Relaxed structures: Y3ScO6

In Y3ScO6, one Sc atom in 4 (site 2 of 2) was replaced by Mn or Ta. All runs used one cell of 40 atoms, in which the atoms and the lattice relaxed.

Mn substituting for Sc (site 2 of 2) in Y3ScO6 (R-3), 1 in 4, spin-polarized, relaxed in r2SCAN (VASP):
{"group": "P-1", "cell": {"a": 9.093, "b": 9.1, "c": 9.107, "alpha": 62.0, "beta": 62.1, "gamma": 62.13}, "sites": [["Mn", "1a", 0, 0, 0], ["O", "2i", 0.0332, 0.3791, 0.1631], ["O", "2i", 0.0708, 0.2196, 0.8517], ["O", "2i", 0.1264, 0.3389, 0.471], ["O", "2i", 0.151, 0.9269, 0.7771], ["O", "2i", 0.1634, 0.033, 0.3777], ["O", "2i", 0.2188, 0.8524, 0.0712], ["O", "2i", 0.2688, 0.6633, 0.4228], ["O", "2i", 0.3365, 0.5758, 0.7317], ["O", "2i", 0.3391, 0.4714, 0.127], ["O", "2i", 0.3789, 0.1636, 0.0331], ["O", "2i", 0.4231, 0.2678, 0.6641], ["O", "2i", 0.4704, 0.1269, 0.3394], ["Sc", "1h", 0.5, 0.5, 0.5], ["Sc", "2i", 0.2522, 0.2522, 0.252], ["Y", "2i", 0.1172, 0.8127, 0.6304], ["Y", "2i", 0.1247, 0.6254, 0.31], ["Y", "2i", 0.1868, 0.3686, 0.8832], ["Y", "2i", 0.3095, 0.1237, 0.6262], ["Y", "2i", 0.3689, 0.8831, 0.1869], ["Y", "2i", 0.374, 0.6899, 0.8747]]}

Mn substituting for Sc (site 2 of 2) in Y3ScO6 (R-3), 1 in 4, spin-polarized, relaxed in PBEsol (VASP):
{"group": "P-1", "cell": {"a": 9.04, "b": 9.045, "c": 9.056, "alpha": 62.03, "beta": 61.97, "gamma": 61.97}, "sites": [["Mn", "1h", 0.5, 0.5, 0.5], ["O", "2i", 0.0279, 0.1608, 0.3726], ["O", "2i", 0.0761, 0.8361, 0.2321], ["O", "2i", 0.1212, 0.4669, 0.337], ["O", "2i", 0.1598, 0.373, 0.0292], ["O", "2i", 0.1644, 0.7679, 0.9235], ["O", "2i", 0.2321, 0.0765, 0.8355], ["O", "2i", 0.2808, 0.4282, 0.6476], ["O", "2i", 0.3363, 0.1209, 0.4667], ["O", "2i", 0.354, 0.7191, 0.5713], ["O", "2i", 0.3727, 0.029, 0.1606], ["O", "2i", 0.4295, 0.6498, 0.2771], ["O", "2i", 0.4664, 0.3367, 0.1217], ["Sc", "1a", 0, 0, 0], ["Sc", "2i", 0.2469, 0.248, 0.2479], ["Y", "2i", 0.1274, 0.6241, 0.8098], ["Y", "2i", 0.1311, 0.3127, 0.6168], ["Y", "2i", 0.191, 0.8728, 0.3755], ["Y", "2i", 0.3134, 0.6171, 0.1309], ["Y", "2i", 0.3752, 0.1898, 0.8746], ["Y", "2i", 0.3835, 0.869, 0.6872]]}

Ta substituting for Sc (site 2 of 2) in Y3ScO6 (R-3), 1 in 4, spin-polarized, relaxed in r2SCAN (VASP):
{"group": "R-3", "cell": {"a": 9.469, "c": 21.901}, "sites": [["O", "18f", 0.0273, 0.2131, 0.0468], ["O", "18f", 0.0275, 0.21, 0.5481], ["O", "18f", 0.0278, 0.1862, 0.8105], ["O", "18f", 0.0281, 0.1856, 0.31], ["Sc", "3b", 0, 0, 0.5], ["Sc", "6c", 0, 0, 0.2497], ["Ta", "3a", 0, 0, 0], ["Y", "18f", 0.0393, 0.2647, 0.647], ["Y", "18f", 0.0409, 0.2661, 0.1466]]}

Ta substituting for Sc (site 2 of 2) in Y3ScO6 (R-3), 1 in 4, spin-polarized, relaxed in PBEsol (VASP):
{"group": "R-3", "cell": {"a": 9.401, "c": 21.781}, "sites": [["O", "18f", 0.0272, 0.2122, 0.0465], ["O", "18f", 0.0276, 0.2109, 0.5479], ["O", "18f", 0.028, 0.1855, 0.3104], ["O", "18f", 0.0282, 0.1868, 0.8099], ["Sc", "3b", 0, 0, 0.5], ["Sc", "6c", 0, 0, 0.25], ["Ta", "3a", 0, 0, 0], ["Y", "18f", 0.0389, 0.2645, 0.6468], ["Y", "18f", 0.0409, 0.2652, 0.1465]]}
